Relaxed point defects in BaMg2O3 (Immm)

Each is one defect in a periodic cell, named by the atoms that it adds and removes. Nearby atoms may have rearranged, and its site needn't be the most stable one. Unless it was free, the lattice is the bulk crystal's, which may come from another functional.

One interstitial Cl atom (Ba9ClMg18O27, charge -1), loosely relaxed in r2SCAN:
55
Lattice="5.3898 6.262 5.2897 -5.3898 6.262 5.2897 5.3898 -6.262 5.2897" pbc="T T T"
Mg -1.771 2.102 2.04
Mg 1.798 2.094 2.048
O 1.798 -0.014 2.414
O -0.001 2.055 2.999
Ba 1.797 1.605 5.163
O -0.638 4.164 5.203
O 4.243 4.165 5.201
O 3.658 -4.113 5.286
O 3.663 -0.084 5.285
Cl 1.802 4.164 5.918
Mg -0.071 4.165 7.239
Mg 3.68 4.165 7.226
Mg 3.62 -0.034 7.329
Mg 7.188 -0.029 7.336
Mg 7.188 4.164 7.312
Mg -0.029 8.365 7.329
O 3.576 -2.097 7.553
O 7.187 -2.098 7.645
O 0.005 2.066 7.556
O 3.587 2.072 7.56
O 0.005 6.264 7.554
O 3.586 6.258 7.557
O 7.188 2.079 7.704
O 1.796 0 8.226
O 1.796 8.329 8.227
O 5.39 0.014 8.288
O -1.793 4.165 8.296
O 5.39 4.165 8.294
O -1.796 8.317 8.293
Mg -1.738 2.123 8.532
Mg 1.795 2.135 8.542
Mg 5.332 2.123 8.531
Mg -1.737 6.206 8.531
Mg 1.795 6.195 8.542
Mg 5.33 6.207 8.53
Mg 5.346 -2.096 8.623
O 1.78 4.165 8.618
Ba 7.186 0.447 10.457
Ba 0.045 0.03 10.581
Ba 3.552 0.024 10.581
O 1.799 2.068 10.621
O 5.325 2.149 10.574
Ba 0.048 4.163 10.615
Ba 3.543 4.161 10.605
Ba 7.186 4.166 10.585
O 5.319 6.177 10.572
O 1.799 6.26 10.62
Ba 0.043 8.3 10.581
Ba 3.552 8.304 10.581
O 1.799 10.426 10.604
Mg 5.361 6.227 12.618
O 5.404 4.165 12.838
O 3.593 6.274 13.582
Mg 3.638 4.165 13.915
Mg 7.185 4.165 13.872

One interstitial Cl atom (Ba9ClMg18O27, charge +1), loosely relaxed in r2SCAN:
55
Lattice="5.3898 6.262 5.2897 -5.3898 6.262 5.2897 5.3898 -6.262 5.2897" pbc="T T T"
Mg 1.819 2.081 2.061
O 1.791 -0.024 2.235
O 0.012 2.081 2.94
Mg 0.04 0.047 3.232
Ba 5.346 -2.091 5.29
O 3.566 -0.11 5.292
O 0.11 0.103 5.288
Ba 1.849 2.085 5.288
Ba 5.267 2.084 5.289
O 0.107 4.053 5.288
O 3.564 4.284 5.29
Ba -1.818 5.633 5.286
Ba 1.762 6.248 5.29
Ba 5.353 6.253 5.291
Mg 0.04 0.047 7.342
Mg 3.561 -0.038 7.34
Mg 7.089 0.05 7.342
Mg 0.04 4.114 7.342
Mg 7.087 4.115 7.345
Mg 3.558 4.202 7.339
Mg -0.085 8.344 7.346
Mg 3.564 8.345 7.322
O 7.178 -2.074 7.522
O 3.562 2.082 7.462
O -0.054 6.236 7.532
O 0.011 2.08 7.638
O 7.112 2.082 7.642
O 3.563 -2.116 7.706
O 3.563 6.281 7.702
O -1.826 4.147 8.16
O 1.723 8.344 8.226
O 1.788 -0.024 8.343
O 5.338 -0.025 8.337
O 1.787 4.187 8.346
O 5.334 4.188 8.336
O -1.826 8.344 8.405
Mg 5.43 -2.147 8.523
Mg 1.818 2.08 8.518
Mg 5.303 2.082 8.523
Mg -1.829 6.224 8.533
Mg 1.699 6.312 8.524
O 1.646 2.082 10.579
Cl 3.547 2.079 10.578
O 5.464 2.085 10.579
O 8.949 2.076 10.578
Ba 7.164 4.174 10.578
Ba 3.567 4.802 10.576
O 1.62 6.376 10.578
Ba 3.572 8.332 10.578
O 1.628 10.312 10.579
O 5.333 4.189 12.823
O 3.563 6.28 13.455
Mg 7.087 4.115 13.813
Mg 3.558 4.201 13.821
Mg 3.563 8.345 13.835

One interstitial Cl atom (Ba9ClMg18O27, atomic moments summing to 0.9 μB), loosely relaxed in r2SCAN:
55
Lattice="5.3898 6.262 5.2897 -5.3898 6.262 5.2897 5.3898 -6.262 5.2897" pbc="T T T"
Mg 1.78 2.082 1.968
O 1.784 -0.029 2.235
O -0.004 2.082 2.981
Mg 0.036 0.051 3.231
Ba 1.804 -2.034 5.288
Ba 5.322 -2.037 5.289
O 3.564 -0.04 5.29
O 0.088 0.106 5.289
Ba 1.841 2.079 5.288
Ba 5.282 2.08 5.29
O 0.089 4.055 5.289
O 3.562 4.197 5.29
Ba -1.828 5.652 5.288
Ba 1.801 6.195 5.29
Ba 5.322 6.197 5.289
Mg 0.036 0.051 7.346
Mg 7.088 0.051 7.347
Mg 0.036 4.113 7.346
Mg 7.089 4.113 7.346
Mg -0.047 8.344 7.258
Mg 3.563 8.343 7.306
Mg 3.561 0.005 7.353
Mg 3.562 4.157 7.353
O 7.174 -2.069 7.526
O 3.561 2.081 7.501
O -0.051 6.233 7.528
O -0.004 2.082 7.598
O 7.127 2.082 7.599
O 3.562 -2.104 7.691
O 3.562 6.266 7.694
O -1.828 4.159 8.175
O 1.783 -0.029 8.341
O 5.34 -0.029 8.341
O 1.784 4.193 8.342
O 5.34 4.193 8.341
O 1.738 8.344 8.269
O -1.829 8.343 8.366
Mg 5.426 -2.149 8.521
Mg -1.829 6.267 8.516
Mg 1.698 6.313 8.521
Mg 1.78 2.082 8.61
Mg 5.342 2.082 8.611
O 1.22 2.085 10.578
Cl 3.559 2.092 10.579
O 5.899 2.088 10.579
O 8.95 2.082 10.579
Ba 3.563 4.768 10.578
O 1.646 6.368 10.579
Ba 3.563 8.346 10.579
O 1.645 10.317 10.578
O 5.34 4.193 12.817
O 3.562 6.266 13.464
Mg 7.089 4.113 13.811
Mg 3.562 4.157 13.805
Mg 3.562 8.344 13.851

One interstitial Li atom (Ba9LiMg18O27, charge +1), loosely relaxed in r2SCAN:
55
Lattice="5.3898 6.262 5.2897 -5.3898 6.262 5.2897 5.3898 -6.262 5.2897" pbc="T T T"
Mg 1.806 2.062 2.012
Mg -1.741 2.087 2.05
O 1.809 -0.02 2.313
O 0.04 2.059 3.038
Ba 1.807 1.772 5.229
O 3.641 -4.158 5.301
O 3.64 -0.063 5.304
Ba -1.783 2.074 5.274
O 0.146 4.152 5.342
O 3.472 4.155 5.347
Ba -1.779 6.233 5.27
Li 1.802 4.154 6.098
Mg 3.649 -0.043 7.343
Mg 7.198 -0.019 7.3
Mg 7.198 4.152 7.313
Mg -0.033 8.346 7.336
Mg -0.103 4.152 7.359
Mg 3.714 4.153 7.362
O 7.2 -2.109 7.54
O 3.648 -2.11 7.648
O -0.017 2.059 7.589
O 3.632 2.058 7.581
O 7.196 2.062 7.602
O -0.018 6.246 7.589
O 3.631 6.248 7.58
O 1.804 4.153 8.058
O 1.805 -0.027 8.21
O 1.807 8.333 8.212
O 5.432 -0.016 8.326
O -1.822 4.153 8.305
O 5.437 4.153 8.314
O -1.815 8.318 8.323
Mg 1.808 2.054 8.509
Mg 5.393 2.08 8.547
Mg 5.393 6.225 8.545
Mg 1.808 6.252 8.508
Mg 5.463 -2.109 8.599
Mg -1.781 2.083 8.55
Mg -1.78 6.223 8.553
Ba 7.19 0.275 10.519
O 1.811 2.048 10.545
O 1.81 6.257 10.543
O 5.36 2.109 10.589
Ba 7.207 4.148 10.606
Ba 0.031 4.151 10.608
Ba 3.572 4.152 10.596
O 5.362 6.196 10.586
Ba 0.011 8.332 10.562
O 1.809 10.417 10.575
Ba 0.013 12.5 10.565
Mg 5.355 6.221 12.624
O 5.356 4.153 12.933
O 3.575 6.248 13.615
Mg 7.197 4.153 13.838
Mg 3.545 4.152 13.893

One interstitial C atom (Ba9CMg18O27, charge +2), relaxed in r2SCAN:
55
Lattice="5.3898 6.262 5.2897 -5.3898 6.262 5.2897 5.3898 -6.262 5.2897" pbc="T T T"
Mg 1.796 1.996 2.046
Mg -1.749 2.126 2.057
O 1.797 -0.051 2.46
O 0.014 2.065 3.055
O 0.669 4.172 5.112
O 2.925 4.169 5.114
Ba 1.796 1.527 5.243
O 3.709 -4.075 5.293
O 3.709 -0.116 5.293
Ba -1.782 2.098 5.308
Ba 5.375 2.101 5.306
Ba -1.785 6.23 5.309
Ba 5.374 6.233 5.308
C 1.794 4.16 5.79
Mg 3.64 -0.056 7.348
Mg 7.187 0.076 7.335
Mg 7.187 4.167 7.337
Mg -0.046 8.388 7.347
O 7.187 -2.096 7.418
O 0.056 2.084 7.507
O 3.537 2.084 7.508
Mg 0.207 4.165 7.462
Mg 3.387 4.166 7.46
O 0.058 6.247 7.507
O 3.537 6.248 7.507
O 3.644 -2.096 7.701
O 7.188 2.124 7.752
O 1.797 -0.04 8.199
O -1.699 4.166 8.151
O 5.293 4.167 8.153
O 1.797 8.373 8.199
O 5.404 0.007 8.341
O -1.811 8.325 8.342
Mg 5.501 -2.095 8.432
Mg -1.707 2.149 8.528
Mg 5.302 2.149 8.526
Mg -1.708 6.183 8.527
Mg 5.302 6.185 8.527
Mg 1.796 2.005 8.579
Mg 1.797 6.327 8.58
O 1.797 4.166 8.681
Ba 7.192 0.54 10.53
O 1.797 1.861 10.612
O 5.277 2.185 10.582
Ba 0.064 4.167 10.625
Ba 3.529 4.168 10.626
Ba 7.189 4.168 10.574
O 5.276 6.145 10.582
O 1.798 6.474 10.613
O 1.795 10.427 10.598
Mg 5.343 6.206 12.637
O 5.34 4.166 12.992
O 3.58 6.269 13.631
Mg 3.482 4.167 13.725
Mg 7.187 4.166 13.855

One interstitial C atom (Ba9CMg18O27, charge +4), loosely relaxed in r2SCAN:
55
Lattice="5.3898 6.262 5.2897 -5.3898 6.262 5.2897 5.3898 -6.262 5.2897" pbc="T T T"
Mg 1.799 2.071 2.032
Mg -1.718 2.146 2.073
O 1.797 0.025 2.329
O 0.035 2.093 3.104
Ba 1.799 1.557 5.247
O 3.699 -4.118 5.33
Ba 5.384 -2.096 5.323
O 3.698 -0.075 5.33
O 0.656 4.167 5.392
O 2.938 4.168 5.394
C 1.797 4.166 6.016
Mg 7.187 0 7.322
O 1.798 4.161 7.304
Mg 7.186 4.167 7.322
O 7.188 -2.096 7.45
Mg 3.672 -0.073 7.361
Mg -0.205 4.165 7.416
Mg 3.801 4.165 7.416
Mg -0.078 8.407 7.36
O 7.185 2.046 7.616
O 0.002 2.143 7.619
O 3.591 2.144 7.615
O 0.006 6.185 7.621
O 3.59 6.186 7.616
O 3.671 -2.095 7.681
O 1.797 -0.056 8.16
O 1.796 8.391 8.161
O -1.872 4.167 8.329
O 5.465 4.167 8.331
O 5.424 -0.023 8.395
O -1.829 8.355 8.396
Mg 5.502 -2.095 8.484
Mg 1.798 1.871 8.501
Mg 1.798 6.464 8.504
Mg -1.788 2.099 8.569
Mg 5.378 2.098 8.569
Mg -1.785 6.234 8.569
Mg 5.378 6.234 8.568
Ba 7.183 0.514 10.538
O 1.794 2.053 10.492
O 1.799 6.278 10.493
Ba 0.034 0.049 10.581
Ba 3.564 0.054 10.583
O 5.284 2.144 10.619
Ba 3.606 4.161 10.616
Ba 7.183 4.163 10.646
O 5.285 6.191 10.618
Ba 0.034 8.281 10.582
Ba 3.56 8.286 10.584
O 1.796 10.431 10.59
Mg 5.312 6.189 12.65
O 5.313 4.167 12.97
O 3.56 6.24 13.684
Mg 3.484 4.167 13.775
Mg 7.186 4.167 13.853

One interstitial C atom (Ba9CMg18O27, atomic moments summing to 1.2 μB), loosely relaxed in r2SCAN:
55
Lattice="5.3898 6.262 5.2897 -5.3898 6.262 5.2897 5.3898 -6.262 5.2897" pbc="T T T"
Mg 1.816 -2.062 1.954
Mg -1.796 2.09 1.965
Mg 1.751 2.092 1.991
O 1.786 0.013 2.263
O -0.025 2.091 2.976
Mg -0.003 0.005 3.223
Ba 1.802 -2.058 5.236
O 3.59 -0.001 5.208
Ba -1.798 2.097 5.238
Ba 1.753 2.09 5.177
O -3.574 4.206 5.232
O -0.019 4.203 5.231
O 3.59 4.186 5.206
Mg 3.591 -0.129 7.213
Mg 7.204 -0.018 7.24
Mg -0.02 4.199 7.243
Mg 3.595 4.31 7.211
Mg 0.045 8.352 7.277
C 3.593 2.091 7.361
O 3.591 -2.103 7.526
O -0.042 2.089 7.512
O 7.229 2.091 7.513
O 3.593 6.284 7.527
O 7.174 -2.092 7.551
O 0.008 6.274 7.551
O 1.784 0.006 8.191
O 5.401 0.008 8.19
O -1.797 4.189 8.225
O 1.786 4.173 8.19
O 5.401 4.177 8.191
O -1.797 8.352 8.182
O 1.821 8.352 8.263
Mg 1.8 -2.085 8.512
Mg 5.384 -2.084 8.509
Mg -1.796 2.091 8.505
Mg -1.797 6.273 8.487
Mg 1.798 6.265 8.507
Mg 1.605 2.089 8.598
Mg 5.579 2.092 8.595
O 3.592 2.091 8.705
Ba 7.19 -0.019 10.526
Ba 3.595 0.062 10.527
O 8.979 2.088 10.52
Ba 3.601 4.117 10.532
Ba -0.014 4.2 10.523
O 1.82 6.24 10.517
O 5.366 6.244 10.523
Ba 0.043 8.355 10.469
O 1.597 2.092 10.595
O 5.591 2.091 10.591
Mg 5.368 6.241 12.536
O 5.399 4.167 12.845
O 3.589 6.254 13.516
Mg 3.591 4.17 13.774
Ba 5.382 6.245 15.812

One interstitial C atom (Ba9CMg18O27, charge -2), loosely relaxed in r2SCAN:
55
Lattice="5.3898 6.262 5.2897 -5.3898 6.262 5.2897 5.3898 -6.262 5.2897" pbc="T T T"
Mg 1.795 -2.072 1.963
Mg -1.796 2.092 1.954
Mg 1.74 2.09 1.989
O 1.788 0.024 2.239
O -0.047 2.09 2.954
Mg -0.001 0.011 3.229
O 3.593 -0.097 5.135
O 3.589 4.285 5.136
O 3.593 -4.173 5.225
Ba 1.796 -2.069 5.225
Ba 1.849 2.087 5.236
O -3.582 4.17 5.247
O -0.01 4.171 5.247
Ba -1.796 2.09 5.258
Mg 3.592 -0.022 7.222
Mg 3.593 4.208 7.216
Mg 7.188 -0.008 7.25
C 3.592 2.096 7.274
Mg 0 4.19 7.252
Mg 0.056 8.352 7.278
O 3.592 -2.078 7.537
O 7.179 -2.105 7.529
O -0.036 2.091 7.53
O 7.221 2.092 7.53
O 0.007 6.286 7.53
O 3.593 6.26 7.532
O -1.797 8.353 8.149
O -1.797 4.179 8.175
O 1.843 8.352 8.243
O 1.728 -0.064 8.284
O 5.456 -0.064 8.284
O 1.731 4.245 8.29
O 5.454 4.244 8.292
Mg 5.389 -2.092 8.519
Mg -1.797 2.093 8.502
Mg 1.725 2.091 8.505
Mg 5.459 2.091 8.503
Mg -1.798 6.258 8.452
Mg 1.797 6.273 8.519
O 3.592 2.079 8.866
Ba 0.007 -0.009 10.511
Ba 7.18 -0.008 10.511
Ba 3.592 0.091 10.485
Ba 3.592 4.085 10.483
Ba 0.002 4.192 10.514
O 1.811 6.273 10.535
O 5.373 6.271 10.535
Ba -0.053 8.354 10.527
O 1.549 2.095 10.606
O 5.635 2.094 10.605
Mg 5.386 6.254 12.54
O 5.395 4.156 12.82
O 3.592 6.267 13.468
Mg 3.592 4.186 13.742
Mg 7.186 4.17 13.809

One interstitial C atom (Ba9CMg18O27, charge -1, atomic moments summing to 0.6 μB), loosely relaxed in r2SCAN:
55
Lattice="5.3898 6.262 5.2897 -5.3898 6.262 5.2897 5.3898 -6.262 5.2897" pbc="T T T"
Mg 1.807 -2.065 1.951
Mg -1.796 2.091 1.958
Mg 1.745 2.08 1.989
O 1.786 0.011 2.267
O -0.037 2.082 2.964
Ba 1.805 -2.062 5.226
O 3.607 -0.038 5.184
Ba 1.792 2.071 5.206
O -3.567 4.211 5.227
O -0.006 4.181 5.245
O 3.574 4.223 5.181
Ba -1.8 2.093 5.252
Mg 3.654 -0.072 7.222
Mg 7.203 -0.015 7.25
Mg 3.531 4.253 7.219
C 3.592 2.091 7.335
Mg -0.018 4.197 7.251
Mg 0.051 8.364 7.277
O 3.611 -2.089 7.526
O 7.182 -2.106 7.527
O -0.037 2.09 7.523
O 7.222 2.092 7.524
O 0.002 6.289 7.528
O 3.573 6.27 7.525
O 1.785 -0.014 8.18
O -1.8 4.188 8.209
O 5.398 4.196 8.181
O -1.797 8.352 8.167
O 5.458 -0.051 8.285
O 1.729 4.232 8.285
O 1.833 8.361 8.25
Mg 1.813 -2.075 8.502
Mg 5.4 -2.099 8.52
Mg -1.797 2.091 8.501
Mg 1.673 2.117 8.548
Mg 5.511 2.064 8.547
Mg -1.793 6.27 8.477
Mg 1.784 6.282 8.52
Mg 5.372 6.257 8.501
O 3.592 2.09 8.787
Ba 7.188 -0.005 10.523
Ba 3.596 0.09 10.501
O 8.981 2.087 10.516
Ba 3.593 4.09 10.505
Ba -0.011 4.187 10.524
O 5.362 6.236 10.517
O 1.804 6.261 10.534
Ba 0.008 8.375 10.495
O 1.563 2.077 10.598
O 5.622 2.105 10.596
Mg 5.377 6.247 12.531
O 5.399 4.17 12.846
O 3.594 6.256 13.5
Mg 3.588 4.173 13.763
Ba 5.384 6.242 15.804

One interstitial C atom (Ba9CMg18O27, charge +1, atomic moments summing to 0.6 μB), loosely relaxed in r2SCAN:
55
Lattice="5.3898 6.262 5.2897 -5.3898 6.262 5.2897 5.3898 -6.262 5.2897" pbc="T T T"
Mg 1.797 1.992 2.032
Mg -1.756 2.116 2.053
O 1.797 -0.061 2.425
O 0.018 2.053 3.015
O 0.6 4.165 5.122
O 3 4.165 5.126
Ba 1.797 1.635 5.247
O 3.689 -4.086 5.292
O 3.691 -0.107 5.292
Ba -1.762 2.11 5.306
Ba 5.356 2.111 5.306
Ba -1.765 6.222 5.306
Ba 5.358 6.222 5.305
C 1.798 4.167 5.866
Mg 3.632 -0.046 7.342
Mg 7.187 0.079 7.32
Mg 7.187 4.167 7.33
Mg -0.039 8.378 7.343
O 7.187 -2.096 7.411
Mg 0.238 4.166 7.423
Mg 3.357 4.166 7.422
O 0.049 2.072 7.539
O 3.546 2.072 7.538
O 0.048 6.26 7.538
O 3.546 6.261 7.537
O 3.645 -2.096 7.708
O 7.186 2.132 7.715
O -1.698 4.166 8.148
O 5.292 4.167 8.149
O 1.797 -0.045 8.211
O 1.797 8.378 8.211
O 5.407 0.017 8.304
O -1.813 8.315 8.304
Mg 5.513 -2.096 8.464
Mg -1.72 2.144 8.529
Mg 5.313 2.144 8.529
Mg -1.72 6.189 8.529
Mg 5.314 6.19 8.53
Mg 1.797 2.012 8.585
Mg 1.798 6.32 8.584
O 1.798 4.166 8.719
Ba 7.188 0.429 10.536
O 1.797 1.862 10.61
O 5.294 2.175 10.582
Ba 0.052 4.166 10.626
Ba 3.543 4.167 10.627
Ba 7.185 4.171 10.573
O 5.292 6.156 10.582
O 1.797 6.473 10.608
O 1.797 10.428 10.593
Mg 5.351 6.216 12.631
O 5.338 4.166 12.999
O 3.576 6.28 13.593
Mg 3.47 4.167 13.755
Mg 7.186 4.167 13.856

One interstitial C atom (Ba9CMg18O27, charge +3, atomic moments summing to 0.7 μB), loosely relaxed in r2SCAN:
55
Lattice="5.3898 6.262 5.2897 -5.3898 6.262 5.2897 5.3898 -6.262 5.2897" pbc="T T T"
Mg 1.797 2.079 2.015
Mg -1.722 2.133 2.07
O 1.797 0.025 2.291
O 0.044 2.094 3.081
Ba 1.797 1.574 5.208
O 3.67 -4.12 5.326
Ba 5.379 -2.099 5.327
O 3.711 -0.077 5.325
O 0.608 4.193 5.437
O 2.986 4.192 5.437
C 1.797 3.948 6.096
Mg 7.188 -0.002 7.314
Mg 7.186 4.174 7.306
Mg 3.674 -0.056 7.359
Mg -0.187 4.183 7.387
O 1.797 4.227 7.449
Mg 3.782 4.183 7.386
Mg -0.073 8.395 7.359
O 7.187 -2.094 7.461
O -0.034 2.123 7.618
O 3.628 2.122 7.617
O 7.187 2.055 7.578
O -0.034 6.235 7.617
O 3.628 6.236 7.615
O 3.674 -2.093 7.704
O 1.797 -0.036 8.155
O 1.797 8.377 8.171
O -1.87 4.172 8.317
O 5.463 4.172 8.319
O 5.435 -0.019 8.387
Mg 1.797 1.94 8.45
O -1.839 8.355 8.369
Mg 5.515 -2.096 8.542
Mg 1.798 6.405 8.472
Mg 5.402 2.097 8.569
Mg -1.796 6.237 8.561
Mg 5.39 6.238 8.561
O 1.798 2.069 10.474
O 1.797 6.266 10.483
Ba 0.026 0.058 10.561
Ba 3.566 0.057 10.561
Ba 7.188 0.396 10.581
O 5.312 2.141 10.615
Ba 3.606 4.165 10.619
Ba 7.187 4.163 10.644
O 5.273 6.187 10.613
Ba 0.022 8.29 10.569
Ba 3.572 8.291 10.57
O 1.795 10.437 10.58
Mg 5.31 6.207 12.646
O 5.31 4.169 12.992
O 3.55 6.243 13.676
Mg 3.47 4.167 13.832
Mg 7.186 4.171 13.854
Mg 3.582 8.36 13.859

One interstitial Co atom (Ba9CoMg18O27, charge +3, atomic moments summing to 3.8 μB), relaxed in r2SCAN:
55
Lattice="5.3898 6.262 5.2897 -5.3898 6.262 5.2897 5.3898 -6.262 5.2897" pbc="T T T"
Mg 1.814 -2.097 2.015
Mg -1.717 2.113 2.042
Mg 1.815 2.08 1.999
O 1.815 0.018 2.305
O 0.046 2.078 3.047
Ba 1.815 1.57 5.173
O 3.696 -4.123 5.295
Ba 1.816 -2.092 5.336
Ba 5.414 -2.096 5.319
O 3.698 -0.069 5.295
O -3.574 4.165 5.28
O 0.211 4.164 5.341
O 3.42 4.164 5.34
Co 1.815 4.165 6.076
Mg 3.673 -0.045 7.331
Mg 7.205 -0.013 7.288
Mg -0.042 8.376 7.331
Mg -0.218 4.165 7.429
Mg 3.848 4.165 7.43
O 7.205 -2.097 7.51
O 3.664 -2.097 7.643
O 7.205 2.05 7.594
O -0.007 2.119 7.568
O 3.637 2.119 7.567
O -0.007 6.211 7.568
O 3.637 6.211 7.567
O 1.814 4.165 7.892
O 1.816 -0.018 8.16
O 1.816 8.348 8.16
O 5.436 -0.01 8.337
O -1.805 8.34 8.336
O -1.874 4.165 8.351
O 5.503 4.166 8.352
Mg 1.815 -2.097 8.542
Mg 5.47 -2.097 8.52
Mg 1.815 1.983 8.472
Mg -1.77 2.094 8.536
Mg 5.399 2.094 8.535
Mg -1.77 6.237 8.536
Mg 5.399 6.237 8.536
Mg 1.816 6.347 8.472
Ba 0.043 0.031 10.546
Ba 3.587 0.03 10.546
Ba 7.205 0.492 10.462
O 1.816 2.065 10.494
O 1.816 6.265 10.493
Ba 0.044 8.299 10.545
Ba 3.587 8.3 10.547
O 5.323 2.139 10.585
Ba 3.607 4.166 10.612
O 5.322 6.193 10.585
Mg 5.348 6.217 12.621
O 5.357 4.165 12.933
O 3.585 6.252 13.626
Mg 3.55 4.165 13.81

One interstitial Co atom (Ba9CoMg18O27, charge +1, atomic moments summing to 2 μB), loosely relaxed in r2SCAN:
55
Lattice="5.3898 6.262 5.2897 -5.3898 6.262 5.2897 5.3898 -6.262 5.2897" pbc="T T T"
Mg 1.796 2.034 2.052
Mg -1.733 2.125 2.063
O 1.798 -0.037 2.419
O 0.022 2.059 3.05
O 3.711 -4.078 5.302
O 3.716 -0.116 5.302
Ba 1.795 1.508 5.302
Ba -1.789 2.082 5.302
Ba 5.384 2.086 5.303
O 0.034 4.165 5.304
Co 1.796 4.166 5.301
O 3.559 4.164 5.302
Ba -1.789 6.248 5.302
Ba 5.382 6.246 5.303
Mg 7.186 0.035 7.341
Mg 7.189 4.166 7.337
Mg 3.656 -0.057 7.353
Mg 0.062 4.165 7.38
Mg 3.536 4.165 7.378
Mg -0.063 8.388 7.354
O 7.186 -2.096 7.468
O 0.022 2.059 7.554
O 3.572 2.059 7.552
O 0.022 6.272 7.554
O 3.572 6.271 7.552
O 3.635 -2.097 7.66
O 7.187 2.105 7.71
O 1.797 -0.038 8.186
O -1.753 4.165 8.236
O 5.351 4.165 8.233
O 1.797 8.369 8.185
O 5.411 0.01 8.339
O -1.819 8.321 8.34
O 1.8 4.164 8.424
Mg 5.451 -2.097 8.517
Mg 1.797 2.033 8.55
Mg -1.732 2.125 8.54
Mg 5.326 2.126 8.54
Mg -1.733 6.205 8.541
Mg 5.327 6.204 8.541
Mg 1.798 6.297 8.55
Ba 7.187 0.55 10.591
O 1.796 1.963 10.59
O 5.271 2.184 10.592
Ba 0.079 4.165 10.592
Ba 3.519 4.168 10.59
Ba 7.184 4.171 10.591
O 5.269 6.146 10.592
O 1.795 6.369 10.59
O 1.798 10.427 10.594
Mg 5.328 6.204 12.643
O 5.347 4.165 12.953
O 3.572 6.271 13.628
Mg 3.53 4.165 13.807
Mg 7.186 4.165 13.85

One interstitial Co atom (Ba9CoMg18O27, charge -1), loosely relaxed in r2SCAN:
55
Lattice="5.3898 6.262 5.2897 -5.3898 6.262 5.2897 5.3898 -6.262 5.2897" pbc="T T T"
Mg 1.786 2.027 2.041
Mg -1.747 2.109 2.067
O 1.789 -0.062 2.398
O 0.018 2.035 3.027
O 3.718 -4.107 5.315
O 3.708 -0.111 5.318
Ba 1.796 1.665 5.315
Ba -1.773 2.085 5.31
Ba 5.354 2.08 5.313
O -0.139 4.147 5.305
O 3.722 4.143 5.307
Co 1.791 4.162 5.306
Ba -1.766 6.215 5.309
Ba 5.344 6.221 5.317
Mg 7.179 0.012 7.332
Mg 0.109 4.153 7.314
Mg 3.473 4.153 7.317
Mg 7.18 4.151 7.338
O 7.181 -2.11 7.393
Mg 3.639 -0.061 7.358
Mg -0.066 8.367 7.358
O 0.016 2.036 7.604
O 3.565 2.037 7.606
O 0.01 6.268 7.608
O 3.565 6.272 7.601
O 3.63 -2.108 7.661
O 7.181 2.101 7.689
O 1.786 -0.057 8.229
O 1.788 8.367 8.226
O 5.405 0.01 8.311
O -1.758 4.15 8.252
O 5.339 4.151 8.255
O -1.831 8.292 8.312
O 1.788 4.155 8.51
Mg 5.499 -2.107 8.586
Mg 1.79 2.031 8.583
Mg -1.748 2.107 8.564
Mg 5.329 2.107 8.567
Mg -1.754 6.194 8.568
Mg 5.328 6.197 8.561
Mg 1.79 6.279 8.579
Ba 7.168 0.402 10.601
O 1.79 1.946 10.601
O 5.249 2.155 10.608
Ba 7.185 4.147 10.601
Ba 0.061 4.155 10.609
Ba 3.513 4.157 10.6
O 5.259 6.146 10.603
O 1.79 6.357 10.6
O 1.787 10.416 10.601
Mg 5.328 6.199 12.643
O 5.338 4.152 12.949
O 3.565 6.269 13.602
Mg 3.47 4.149 13.878
Mg 7.18 4.154 13.864

One interstitial Co atom (Ba9CoMg18O27, atomic moments summing to 1.1 μB), loosely relaxed in r2SCAN:
55
Lattice="5.3898 6.262 5.2897 -5.3898 6.262 5.2897 5.3898 -6.262 5.2897" pbc="T T T"
Mg 1.797 2.03 2.042
Mg -1.732 2.128 2.062
O 1.797 -0.05 2.415
O 0.026 2.046 3.032
O 3.715 -4.085 5.302
O 3.713 -0.11 5.302
Ba 1.796 1.567 5.301
Ba -1.773 2.106 5.302
Ba 5.369 2.106 5.302
O -0.04 4.166 5.303
Co 1.798 4.165 5.302
O 3.635 4.166 5.301
Ba -1.773 6.224 5.301
Ba 5.367 6.225 5.302
Mg 7.187 0.038 7.331
Mg 0.11 4.165 7.335
Mg 3.485 4.166 7.335
Mg 7.187 4.165 7.336
O 7.187 -2.097 7.402
Mg 3.658 -0.06 7.352
Mg -0.064 8.391 7.351
O 0.026 2.046 7.572
O 3.567 2.046 7.57
O 0.027 6.284 7.572
O 3.567 6.284 7.571
O 3.65 -2.097 7.666
O 7.186 2.118 7.702
O 1.797 -0.05 8.189
O -1.74 4.165 8.227
O 5.335 4.166 8.227
O 1.797 8.381 8.191
O 5.417 0.022 8.323
O -1.822 8.308 8.322
Mg -1.733 2.128 8.542
Mg 5.326 2.129 8.542
O 1.797 4.164 8.492
Mg -1.731 6.202 8.542
Mg 5.325 6.202 8.542
Mg 5.499 -2.098 8.559
Mg 1.797 2.03 8.563
Mg 1.797 6.3 8.563
Ba 7.187 0.509 10.593
O 1.797 1.944 10.592
O 5.268 2.177 10.591
Ba 0.075 4.165 10.592
Ba 3.521 4.166 10.592
Ba 7.186 4.159 10.592
O 5.271 6.152 10.591
O 1.797 6.386 10.592
O 1.797 10.428 10.592
Mg 5.325 6.202 12.641
O 5.335 4.165 12.956
O 3.568 6.283 13.613
Mg 3.485 4.164 13.849
Mg 7.187 4.165 13.848
